Relaxed structures: P63/mmc AlTi4N3(0001) on P63/mmc AuSn(10-11)

15 cells of AlTi4N3(0001) on 4 of AuSn(10-11), with [11-20] along [1-210]; the film is strained by +4.4% and −3.0% in the plane and −0.2% along its normal. The learned potential PET-MAD placed the film on the substrate, for up to three pairs of terminations. DFT then relaxed up to 6 Å on each side of the interface, with the rest of the substrate held and the rest of the film rigid, and the same atoms of each slab alone.

The interface (15 Al, 32 Au, 45 N, 32 Sn and 60 Ti atoms), relaxed in r2SCAN+rVV10:
184
Lattice="8.6686 0 0 -4.3343 13.4592 0 0 0 35.84" pbc="T T F"
Au -0.002 5.425 6.874
Au 4.332 5.425 6.874
Au -2.169 12.155 6.874
Au 2.165 12.155 6.874
Sn 2.167 1.193 7.668
Sn 6.501 1.193 7.668
Sn 0 7.922 7.668
Sn 4.334 7.922 7.668
Au 0 2.871 7.982
Au 4.335 2.871 7.982
Au -2.167 9.601 7.982
Au 2.167 9.601 7.982
Sn 2.166 4.655 8.318
Sn 6.5 4.655 8.318
Sn -0.001 11.385 8.318
Sn 4.333 11.385 8.318
Au -0.004 0.54 9.571
Au 4.33 0.54 9.571
Au -2.171 7.27 9.571
Au 2.163 7.27 9.571
Sn 0.001 3.048 10.898
Sn 4.335 3.048 10.898
Sn -2.166 9.777 10.898
Sn 2.168 9.777 10.898
Au 2.167 4.888 11.116
Au 6.502 4.888 11.116
Au 0 11.618 11.116
Au 4.335 11.618 11.116
Sn 2.166 0.018 11.349
Sn 6.5 0.018 11.349
Sn -0.001 6.747 11.349
Sn 4.333 6.747 11.349
Au 2.167 2.542 12.672
Au 6.501 2.542 12.672
Au 0 9.272 12.672
Au 4.334 9.272 12.672
Sn 2.168 5.158 13.814
Sn 6.496 5.174 13.865
Sn 0.006 11.899 13.9
Sn 4.339 11.89 13.901
Au 6.498 0.252 14.22
Au 0.146 7.056 14.318
Au 4.193 7.054 14.337
Au 2.158 0.277 14.421
Sn -0.016 2.005 14.529
Sn 4.341 1.997 14.487
Sn 2.173 9.032 14.455
Sn -2.166 8.627 14.566
Au 4.313 4.524 15.499
Au 0.019 4.559 15.498
Au -2.141 11.125 15.518
Au 2.201 11.555 15.862
Sn 0.47 7.023 17.115
Sn 3.878 6.966 17.124
Sn 6.514 0.574 17.212
Sn 2.163 4.148 17.28
Sn 6.492 4.857 17.275
Au 2.201 9.157 17.334
Sn -0.084 10.823 17.342
Sn 4.491 10.803 17.341
Sn -2.154 13.384 17.267
Au 4.362 2.37 17.412
Au -0.115 2.473 17.436
Au -2.17 7.837 17.406
Ti 2.204 6.572 19.499
Ti 2.206 11.965 19.502
Ti 2.213 1.275 19.61
Ti -0.711 6.599 19.644
Ti 5.123 6.592 19.645
Ti -2.124 9.343 19.621
Ti 0.732 9.267 19.639
Ti 3.686 9.262 19.634
Ti 5.078 1.164 19.67
Ti 8.008 1.162 19.667
Ti 6.548 3.849 19.722
Ti 0.755 3.903 19.691
Ti 3.666 3.904 19.668
Ti -3.535 11.99 19.706
Ti -0.713 11.986 19.709
N 6.544 2.052 20.747
N 0.764 7.486 20.731
N 3.651 7.484 20.731
N 2.209 10.177 20.712
N 0.778 12.855 20.739
N 3.64 12.851 20.737
N 0.765 2.119 20.774
N 3.655 2.127 20.777
N -0.685 4.821 20.762
N 2.212 4.819 20.775
N 5.103 4.817 20.761
N -2.127 7.532 20.766
N -0.681 10.197 20.786
N 5.1 10.195 20.784
N -2.125 12.937 20.799
Ti 0.762 5.747 21.943
Ti 3.656 5.744 21.942
Ti 2.209 8.396 21.938
Ti 0.779 11.114 21.945
Ti 3.64 11.112 21.942
Ti 6.545 0.307 21.959
Ti 0.763 0.356 21.97
Ti 3.657 0.355 21.971
Ti -0.685 3.031 21.976
Ti 2.209 3.017 21.983
Ti 5.104 3.034 21.973
Ti 6.544 5.725 21.972
Ti -0.684 8.421 21.96
Ti 5.1 8.419 21.959
Ti -2.127 11.101 21.99
N 2.21 1.233 23.226
N 5.104 1.225 23.229
N 7.986 1.224 23.23
N 0.764 3.927 23.226
N 3.656 3.928 23.225
N 6.543 3.923 23.228
N -0.675 6.616 23.224
N 2.21 6.62 23.211
N 5.094 6.616 23.224
N -2.125 9.303 23.223
N 0.77 9.3 23.215
N 3.65 9.299 23.215
N -3.578 11.994 23.226
N -0.673 11.995 23.225
N 2.21 11.988 23.222
Ti 0.764 2.122 24.466
Ti 3.654 2.122 24.466
Ti 6.544 2.122 24.466
Ti -0.68 4.814 24.466
Ti 2.209 4.814 24.466
Ti 5.099 4.814 24.466
Ti -2.125 7.506 24.466
Ti 0.764 7.506 24.466
Ti 3.654 7.506 24.466
Ti -0.68 10.198 24.466
Ti 2.209 10.198 24.466
Ti 5.099 10.198 24.466
Ti -2.125 12.889 24.466
Ti 0.764 12.889 24.466
Ti 3.654 12.889 24.466
N 0.767 0.341 25.659
N 3.657 0.341 25.659
N 6.546 0.341 25.659
N -0.678 3.032 25.659
N 2.212 3.032 25.659
N 5.101 3.032 25.659
N 0.767 5.724 25.659
N 3.657 5.724 25.659
N 6.546 5.724 25.659
N -0.678 8.416 25.659
N 2.212 8.416 25.659
N 5.101 8.416 25.659
N -2.123 11.108 25.659
N 0.767 11.108 25.659
N 3.657 11.108 25.659
Ti 2.212 1.251 26.8
Ti 5.101 1.251 26.8
Ti 7.991 1.251 26.8
Ti 0.767 3.942 26.8
Ti 3.657 3.942 26.8
Ti 6.546 3.942 26.8
Ti -0.678 6.634 26.8
Ti 2.212 6.634 26.8
Ti 5.101 6.634 26.8
Ti -2.123 9.326 26.8
Ti 0.767 9.326 26.8
Ti 3.657 9.326 26.8
Ti -3.567 12.018 26.8
Ti -0.678 12.018 26.8
Ti 2.212 12.018 26.8
Al 0.768 2.205 29.014
Al 3.657 2.205 29.014
Al 6.547 2.205 29.014
Al -0.677 4.897 29.014
Al 2.212 4.897 29.014
Al 5.102 4.897 29.014
Al -2.122 7.589 29.014
Al 0.768 7.589 29.014
Al 3.657 7.589 29.014
Al -0.677 10.281 29.014
Al 2.212 10.281 29.014
Al 5.102 10.281 29.014
Al -2.122 12.973 29.014
Al 0.768 12.973 29.014
Al 3.657 12.973 29.014

The strained slab of P63/mmc AlTi4N3(0001) alone (15 Al, 45 N and 60 Ti atoms), relaxed in r2SCAN+rVV10:
120
Lattice="8.6686 0 0 -4.3343 13.4592 0 0 0 22.4" pbc="T T F"
Ti 2.215 1.229 6.521
Ti 5.104 1.229 6.521
Ti 7.994 1.23 6.521
Ti 0.77 3.921 6.521
Ti 3.66 3.921 6.521
Ti 6.549 3.921 6.521
Ti -0.674 6.613 6.521
Ti 2.215 6.613 6.521
Ti 5.104 6.613 6.521
Ti -2.119 9.305 6.521
Ti 0.77 9.305 6.521
Ti 3.66 9.305 6.521
Ti -3.564 11.997 6.521
Ti -0.674 11.997 6.521
Ti 2.215 11.996 6.521
N 0.771 2.129 7.63
N 3.66 2.129 7.63
N 6.55 2.129 7.63
N -0.674 4.821 7.63
N 2.215 4.821 7.63
N 5.105 4.821 7.63
N -2.119 7.513 7.63
N 0.771 7.513 7.63
N 3.66 7.513 7.63
N -0.674 10.204 7.63
N 2.215 10.204 7.63
N 5.105 10.204 7.63
N -2.119 12.896 7.63
N 0.771 12.896 7.63
N 3.66 12.896 7.63
Ti 0.77 0.348 8.836
Ti 3.66 0.348 8.836
Ti 6.549 0.348 8.836
Ti -0.674 3.04 8.836
Ti 2.215 3.04 8.836
Ti 5.105 3.04 8.836
Ti 0.77 5.732 8.836
Ti 3.66 5.732 8.836
Ti 6.549 5.732 8.836
Ti -0.674 8.423 8.836
Ti 2.215 8.423 8.836
Ti 5.105 8.423 8.836
Ti -2.119 11.115 8.836
Ti 0.77 11.115 8.836
Ti 3.66 11.115 8.836
N 2.214 1.241 10.099
N 5.104 1.241 10.099
N 7.993 1.241 10.099
N 0.769 3.933 10.099
N 3.659 3.933 10.099
N 6.548 3.933 10.099
N -0.675 6.625 10.099
N 2.214 6.625 10.099
N 5.104 6.625 10.099
N -2.12 9.317 10.099
N 0.769 9.317 10.099
N 3.659 9.317 10.099
N -3.565 12.008 10.099
N -0.675 12.008 10.099
N 2.214 12.008 10.099
Ti 0.768 2.135 11.335
Ti 3.657 2.135 11.335
Ti 6.547 2.135 11.335
Ti -0.677 4.827 11.335
Ti 2.213 4.827 11.335
Ti 5.102 4.827 11.335
Ti -2.122 7.519 11.335
Ti 0.768 7.519 11.335
Ti 3.657 7.519 11.335
Ti -0.677 10.21 11.335
Ti 2.213 10.21 11.335
Ti 5.102 10.21 11.335
Ti -2.122 12.902 11.335
Ti 0.768 12.902 11.335
Ti 3.657 12.902 11.335
N 0.77 0.353 12.528
N 3.66 0.353 12.528
N 6.549 0.353 12.528
N -0.674 3.045 12.528
N 2.215 3.045 12.528
N 5.104 3.045 12.528
N 0.77 5.737 12.528
N 3.66 5.737 12.528
N 6.549 5.737 12.528
N -0.675 8.429 12.528
N 2.215 8.429 12.528
N 5.104 8.429 12.528
N -2.119 11.121 12.528
N 0.77 11.121 12.528
N 3.66 11.121 12.528
Ti 2.215 1.263 13.669
Ti 5.104 1.263 13.669
Ti 7.994 1.263 13.669
Ti 0.77 3.955 13.669
Ti 3.66 3.955 13.669
Ti 6.549 3.955 13.669
Ti -0.674 6.647 13.669
Ti 2.215 6.647 13.669
Ti 5.104 6.647 13.669
Ti -2.119 9.339 13.669
Ti 0.77 9.339 13.669
Ti 3.66 9.339 13.669
Ti -3.564 12.031 13.669
Ti -0.674 12.031 13.669
Ti 2.215 12.031 13.669
Al 0.771 2.218 15.884
Al 3.66 2.218 15.884
Al 6.55 2.218 15.884
Al -0.674 4.91 15.884
Al 2.216 4.91 15.884
Al 5.105 4.91 15.884
Al -2.119 7.602 15.884
Al 0.771 7.602 15.884
Al 3.66 7.602 15.884
Al -0.674 10.294 15.884
Al 2.216 10.294 15.884
Al 5.105 10.294 15.884
Al -2.119 12.986 15.884
Al 0.771 12.986 15.884
Al 3.66 12.986 15.884

The interface (15 Al, 32 Au, 45 N, 32 Sn and 60 Ti atoms), relaxed in r2SCAN+rVV10:
184
Lattice="8.6686 0 0 -4.3343 13.4592 0 0 0 35.84" pbc="T T F"
Sn 2.171 1.294 6.934
Sn 6.505 1.294 6.934
Sn 0.003 8.024 6.934
Sn 4.338 8.024 6.934
Au 0.009 3.176 7.241
Au 4.343 3.176 7.241
Au -2.158 9.905 7.241
Au 2.176 9.905 7.241
Sn 2.177 4.809 7.312
Sn 6.511 4.809 7.312
Sn 0.009 11.538 7.312
Sn 4.344 11.538 7.312
Au 0.001 0.571 8.659
Au 4.335 0.571 8.659
Au -2.167 7.3 8.659
Au 2.168 7.3 8.659
Sn 0.002 3.061 10.039
Sn 4.337 3.061 10.039
Sn -2.165 9.79 10.039
Sn 2.17 9.79 10.039
Au 2.168 4.897 10.223
Au 6.503 4.897 10.223
Au 0.001 11.627 10.223
Au 4.336 11.627 10.223
Sn 2.169 0.035 10.433
Sn 6.504 0.035 10.433
Sn 0.002 6.765 10.433
Sn 4.337 6.765 10.433
Au 2.167 2.542 11.807
Au 6.501 2.542 11.807
Au 0 9.272 11.807
Au 4.334 9.272 11.807
Sn 2.172 5.107 13.101
Sn -0.017 11.858 13.074
Au 6.532 0.116 13.165
Sn 6.581 5.058 13.156
Au 4.407 6.863 13.181
Sn 4.392 11.786 13.175
Au 2.164 0.21 13.419
Au 0.046 6.913 13.494
Sn 0.061 2.011 13.635
Sn 4.294 2.035 13.63
Sn 2.116 8.919 13.648
Sn -2.085 8.75 13.684
Au 4.325 4.499 14.855
Au 0.076 4.399 14.988
Au -2.008 11.302 14.952
Au 2.088 11.401 14.958
Sn 6.481 1.001 15.721
Sn 4.108 7.862 15.706
Sn 2.36 4.155 16.833
Sn -2.072 13.451 16.838
Sn -0.298 6.298 16.926
Sn -0.222 10.166 16.892
Sn 6.688 3.692 16.98
Au -2.111 8.195 17.027
Sn 5.097 10.539 17.046
Au 4.239 2.041 17.173
Au 0.384 2.083 17.175
Au 4.997 5.782 17.28
Au 2.464 9.864 17.255
Au 0.695 12.726 17.31
Au 3.613 12.836 17.3
Au 2.275 6.928 17.395
Ti 0.822 0.376 19.401
Ti 3.727 0.384 19.424
Ti 6.603 0.41 19.427
Ti 2.276 3.016 19.409
Ti 6.645 5.748 19.419
Ti -0.611 8.444 19.396
Ti 5.146 8.427 19.395
Ti -2.025 11.13 19.419
Ti -0.621 3.092 19.48
Ti 5.18 3.114 19.454
Ti 0.851 5.758 19.495
Ti 3.683 5.768 19.52
Ti 2.272 8.464 19.54
Ti 0.848 11.103 19.468
Ti 3.722 11.124 19.488
N 2.274 1.259 20.541
N 5.168 1.307 20.548
N 8.049 1.297 20.546
N 0.843 3.968 20.549
N 3.71 3.979 20.545
N -2.063 9.344 20.515
N -3.484 12.053 20.54
N -0.603 12.061 20.548
N 2.278 12.092 20.536
N 6.613 4 20.589
N -0.607 6.677 20.569
N 2.268 6.664 20.639
N 5.168 6.673 20.561
N 0.817 9.343 20.579
N 3.74 9.346 20.579
Ti 3.718 2.212 21.747
Ti -2.055 7.603 21.743
Ti 0.837 2.201 21.75
Ti 6.609 2.203 21.779
Ti -0.611 4.9 21.776
Ti 2.273 4.871 21.792
Ti 5.169 4.902 21.77
Ti 0.824 7.593 21.785
Ti 3.724 7.597 21.789
Ti -0.617 10.272 21.764
Ti 2.28 10.297 21.78
Ti 5.173 10.27 21.767
Ti -2.055 12.964 21.756
Ti 0.835 12.973 21.754
Ti 3.723 12.982 21.751
N 0.838 0.4 23.022
N 3.722 0.4 23.023
N 6.615 0.404 23.025
N -0.608 3.091 23.03
N 2.279 3.084 23.028
N 5.165 3.095 23.028
N 0.831 5.784 23.039
N 3.724 5.782 23.04
N 6.613 5.788 23.026
N -0.62 8.478 23.03
N 2.278 8.477 23.04
N 5.175 8.477 23.028
N -2.055 11.177 23.025
N 0.828 11.174 23.026
N 3.73 11.172 23.028
Ti 2.278 1.295 24.272
Ti 5.168 1.295 24.272
Ti 8.057 1.295 24.272
Ti 0.833 3.986 24.272
Ti 3.723 3.986 24.272
Ti 6.612 3.986 24.272
Ti -0.611 6.678 24.272
Ti 2.278 6.678 24.272
Ti 5.168 6.678 24.272
Ti -2.056 9.37 24.272
Ti 0.833 9.37 24.272
Ti 3.723 9.37 24.272
Ti -3.501 12.062 24.272
Ti -0.611 12.062 24.272
Ti 2.278 12.062 24.272
N 0.836 2.205 25.465
N 3.725 2.205 25.465
N 6.615 2.205 25.465
N -0.609 4.897 25.465
N 2.281 4.897 25.465
N 5.17 4.897 25.465
N -2.054 7.588 25.465
N 0.836 7.588 25.465
N 3.725 7.588 25.465
N -0.609 10.28 25.465
N 2.281 10.28 25.465
N 5.17 10.28 25.465
N -2.054 12.972 25.465
N 0.836 12.972 25.465
N 3.725 12.972 25.465
Ti 0.836 0.423 26.606
Ti 3.725 0.423 26.606
Ti 6.615 0.423 26.606
Ti -0.609 3.115 26.606
Ti 2.281 3.115 26.606
Ti 5.17 3.115 26.606
Ti 0.836 5.807 26.606
Ti 3.725 5.807 26.606
Ti 6.615 5.807 26.606
Ti -0.609 8.498 26.606
Ti 2.281 8.498 26.606
Ti 5.17 8.498 26.606
Ti -2.054 11.19 26.606
Ti 0.836 11.19 26.606
Ti 3.725 11.19 26.606
Al 2.281 1.378 28.82
Al 5.171 1.378 28.82
Al 8.06 1.378 28.82
Al 0.837 4.07 28.82
Al 3.726 4.07 28.82
Al 6.616 4.07 28.82
Al -0.608 6.761 28.82
Al 2.281 6.761 28.82
Al 5.171 6.761 28.82
Al -2.053 9.453 28.82
Al 0.837 9.453 28.82
Al 3.726 9.453 28.82
Al -3.498 12.145 28.82
Al -0.608 12.145 28.82
Al 2.281 12.145 28.82

The interface (15 Al, 32 Au, 45 N, 32 Sn and 60 Ti atoms), relaxed in r2SCAN+rVV10:
184
Lattice="8.6686 0 0 -4.3343 13.4592 0 0 0 35.84" pbc="T T F"
Sn 2.171 1.294 6.954
Sn 6.505 1.294 6.954
Sn 0.003 8.024 6.954
Sn 4.338 8.024 6.954
Au 0.009 3.176 7.261
Au 4.343 3.176 7.261
Sn 2.177 4.809 7.332
Sn 6.511 4.809 7.332
Au -2.158 9.905 7.261
Au 2.176 9.905 7.261
Sn 0.009 11.538 7.332
Sn 4.344 11.538 7.332
Au 0.001 0.571 8.679
Au 4.335 0.571 8.679
Au -2.167 7.3 8.679
Au 2.168 7.3 8.679
Sn 0.002 3.061 10.059
Sn 4.337 3.061 10.059
Sn -2.165 9.79 10.059
Sn 2.17 9.79 10.059
Au 2.168 4.897 10.242
Au 6.503 4.897 10.242
Au 0.001 11.627 10.242
Au 4.336 11.627 10.242
Sn 2.169 0.035 10.453
Sn 6.504 0.035 10.453
Sn 0.002 6.765 10.453
Sn 4.337 6.765 10.453
Au 2.167 2.542 11.827
Au 6.501 2.542 11.827
Au 0 9.272 11.827
Au 4.334 9.272 11.827
Sn 2.305 5.245 13.009
Sn 6.631 5.218 13.058
Sn 4.343 11.838 13.115
Sn -0.046 11.857 13.127
Au 6.485 0.152 13.292
Au 0.065 7.054 13.444
Au 2.127 0.266 13.498
Sn 4.332 2.056 13.548
Au 4.381 7.007 13.52
Sn -0.025 2.073 13.581
Sn -2.145 8.788 13.726
Sn 2.22 8.823 13.665
Au 0.251 4.609 14.723
Au 4.676 4.545 14.877
Au -2.197 11.296 14.91
Au 2.192 11.278 14.904
Sn 6.39 1.214 15.896
Sn 2.392 3.444 15.926
Sn 0.094 7.268 16.315
Sn 2.031 0.418 16.4
Sn 3.879 7.056 16.381
Sn 6.992 4.182 16.541
Sn 0.079 11.011 16.645
Sn 4.257 10.856 16.753
Au -2.103 9.319 16.915
Au 2.073 9.097 17.379
Au 4.641 3.151 17.533
Au 6.32 6.67 17.588
Au 4.582 0.083 17.687
Au 0.435 2.587 17.739
Au 3.657 13.367 17.68
Au 1.893 5.489 17.759
Al 3.452 4.354 19.533
Al 6.225 4.532 19.468
Al 1.963 7.357 19.479
Al -2.336 9.771 19.469
Al 3.417 9.837 19.522
Al 0.554 9.852 19.485
Al 1.956 12.529 19.501
Al 1.974 1.664 19.608
Al 7.676 1.724 19.623
Al 4.831 1.814 19.618
Al 0.406 4.388 19.574
Al -0.864 7.05 19.599
Al 4.819 7.044 19.596
Al -3.753 12.412 19.608
Al -0.973 12.462 19.584
Ti 6.298 2.705 21.732
Ti -0.932 5.371 21.747
Ti 1.961 5.404 21.72
Ti -2.367 8.082 21.746
Ti 0.527 8.094 21.706
Ti 3.405 8.085 21.716
Ti 4.859 10.747 21.731
Ti -0.913 10.759 21.712
Ti 1.971 10.783 21.703
Ti 4.853 0.004 21.763
Ti 0.523 2.687 21.796
Ti 3.395 2.693 21.765
Ti 4.846 5.372 21.755
Ti -2.371 13.445 21.756
Ti 3.421 13.453 21.773
N 0.523 0.896 22.91
N 3.41 0.899 22.901
N 6.302 0.909 22.893
N -0.924 3.594 22.9
N 1.963 3.619 22.895
N 4.851 3.591 22.901
N 0.52 6.295 22.877
N 3.407 6.295 22.879
N 6.296 6.288 22.892
N -0.919 8.978 22.877
N 1.968 8.986 22.883
N 4.856 8.972 22.882
N -2.364 11.656 22.887
N 0.523 11.67 22.881
N 3.416 11.661 22.887
Ti 1.967 1.816 24.097
Ti 4.857 1.814 24.092
Ti 7.74 1.814 24.095
Ti 0.523 4.515 24.09
Ti 3.405 4.516 24.088
Ti 6.301 4.508 24.091
Ti -0.923 7.204 24.081
Ti 1.966 7.197 24.08
Ti 4.855 7.203 24.083
Ti -2.366 9.893 24.08
Ti 0.52 9.896 24.074
Ti 3.415 9.894 24.078
Ti -3.813 12.582 24.092
Ti -0.921 12.58 24.091
Ti 1.967 12.575 24.093
N 1.966 0.018 25.336
N 4.856 0.018 25.336
N 7.745 0.018 25.336
N 0.522 2.71 25.336
N 3.411 2.71 25.336
N 6.301 2.71 25.336
N -0.923 5.402 25.336
N 1.966 5.402 25.336
N 4.856 5.402 25.336
N -2.368 8.093 25.336
N 0.522 8.093 25.336
N 3.411 8.093 25.336
N -0.923 10.785 25.336
N 1.966 10.785 25.336
N 4.856 10.785 25.336
Ti 0.518 0.928 26.569
Ti 3.408 0.928 26.569
Ti 6.297 0.928 26.569
Ti -0.927 3.62 26.569
Ti 1.963 3.62 26.569
Ti 4.852 3.62 26.569
Ti 0.518 6.312 26.569
Ti 3.408 6.312 26.569
Ti 6.297 6.312 26.569
Ti -0.927 9.003 26.569
Ti 1.963 9.003 26.569
Ti 4.852 9.003 26.569
Ti -2.371 11.695 26.569
Ti 0.518 11.695 26.569
Ti 3.408 11.695 26.569
N 1.964 1.836 27.798
N 4.853 1.836 27.798
N 7.743 1.836 27.798
N 0.519 4.528 27.798
N 3.408 4.528 27.798
N 6.298 4.528 27.798
N -0.926 7.22 27.798
N 1.964 7.22 27.798
N 4.853 7.22 27.798
N -2.371 9.912 27.798
N 0.519 9.912 27.798
N 3.408 9.912 27.798
N -3.815 12.604 27.798
N -0.926 12.604 27.798
N 1.964 12.604 27.798
Ti 1.964 0.059 28.912
Ti 4.854 0.059 28.912
Ti 7.743 0.059 28.912
Ti 0.52 2.751 28.912
Ti 3.409 2.751 28.912
Ti 6.299 2.751 28.912
Ti -0.925 5.443 28.912
Ti 1.964 5.443 28.912
Ti 4.854 5.443 28.912
Ti -2.37 8.135 28.912
Ti 0.52 8.135 28.912
Ti 3.409 8.135 28.912
Ti -0.925 10.827 28.912
Ti 1.964 10.827 28.912
Ti 4.854 10.827 28.912

The strained slab of P63/mmc AlTi4N3(0001) alone (15 Al, 45 N and 60 Ti atoms), relaxed in r2SCAN+rVV10:
120
Lattice="8.6686 0 0 -4.3343 13.4592 0 0 0 22.4" pbc="T T F"
Al 2 1.779 6.495
Al 4.889 1.779 6.495
Al 7.778 1.779 6.495
Al 0.555 4.471 6.495
Al 3.444 4.471 6.495
Al 6.334 4.471 6.495
Al -0.89 7.163 6.495
Al 2 7.163 6.495
Al 4.889 7.163 6.495
Al -2.335 9.854 6.495
Al 0.555 9.855 6.495
Al 3.444 9.854 6.495
Al -3.78 12.547 6.496
Al -0.89 12.546 6.495
Al 2 12.546 6.496
Ti 1.998 0.025 8.71
Ti 4.888 0.025 8.71
Ti 7.777 0.025 8.71
Ti 0.554 2.717 8.709
Ti 3.443 2.717 8.709
Ti 6.333 2.717 8.709
Ti -0.891 5.409 8.709
Ti 1.998 5.409 8.71
Ti 4.888 5.409 8.709
Ti -2.336 8.101 8.71
Ti 0.554 8.101 8.709
Ti 3.443 8.101 8.71
Ti -0.891 10.793 8.709
Ti 1.998 10.793 8.709
Ti 4.888 10.793 8.709
N 0.554 0.931 9.864
N 3.443 0.931 9.864
N 6.333 0.931 9.864
N -0.891 3.623 9.864
N 1.998 3.623 9.864
N 4.888 3.623 9.864
N 0.554 6.315 9.865
N 3.443 6.315 9.865
N 6.333 6.315 9.864
N -0.891 9.007 9.864
N 1.998 9.007 9.864
N 4.888 9.007 9.864
N -2.336 11.698 9.865
N 0.553 11.698 9.865
N 3.443 11.698 9.865
Ti 1.998 1.845 11.065
Ti 4.887 1.845 11.065
Ti 7.777 1.846 11.065
Ti 0.553 4.537 11.065
Ti 3.442 4.537 11.064
Ti 6.332 4.537 11.064
Ti -0.892 7.229 11.065
Ti 1.997 7.229 11.065
Ti 4.887 7.229 11.065
Ti -2.337 9.921 11.064
Ti 0.553 9.921 11.064
Ti 3.442 9.921 11.064
Ti -3.782 12.613 11.065
Ti -0.892 12.613 11.065
Ti 1.997 12.613 11.065
N 1.997 0.049 12.308
N 4.886 0.049 12.308
N 7.776 0.049 12.308
N 0.552 2.741 12.308
N 3.441 2.741 12.308
N 6.331 2.741 12.308
N -0.893 5.433 12.308
N 1.997 5.433 12.308
N 4.886 5.433 12.308
N -2.337 8.125 12.308
N 0.552 8.125 12.308
N 3.441 8.125 12.308
N -0.893 10.816 12.308
N 1.997 10.816 12.308
N 4.886 10.816 12.308
Ti 0.548 0.959 13.54
Ti 3.438 0.959 13.54
Ti 6.327 0.959 13.54
Ti -0.896 3.651 13.54
Ti 1.993 3.651 13.54
Ti 4.883 3.651 13.54
Ti 0.548 6.343 13.54
Ti 3.438 6.343 13.54
Ti 6.327 6.343 13.54
Ti -0.896 9.035 13.54
Ti 1.993 9.035 13.54
Ti 4.883 9.035 13.54
Ti -2.341 11.727 13.54
Ti 0.548 11.727 13.54
Ti 3.438 11.727 13.54
N 1.994 1.868 14.77
N 4.883 1.868 14.77
N 7.773 1.868 14.77
N 0.549 4.56 14.77
N 3.439 4.56 14.77
N 6.328 4.56 14.77
N -0.896 7.251 14.77
N 1.994 7.251 14.77
N 4.883 7.251 14.77
N -2.34 9.943 14.77
N 0.549 9.943 14.77
N 3.439 9.943 14.77
N -3.785 12.635 14.77
N -0.896 12.635 14.77
N 1.994 12.635 14.77
Ti 1.995 0.091 15.884
Ti 4.884 0.091 15.884
Ti 7.774 0.091 15.884
Ti 0.55 2.783 15.884
Ti 3.439 2.783 15.884
Ti 6.329 2.783 15.884
Ti -0.895 5.474 15.884
Ti 1.995 5.474 15.884
Ti 4.884 5.474 15.884
Ti -2.34 8.166 15.884
Ti 0.55 8.166 15.884
Ti 3.439 8.166 15.884
Ti -0.895 10.858 15.884
Ti 1.995 10.858 15.884
Ti 4.884 10.858 15.884
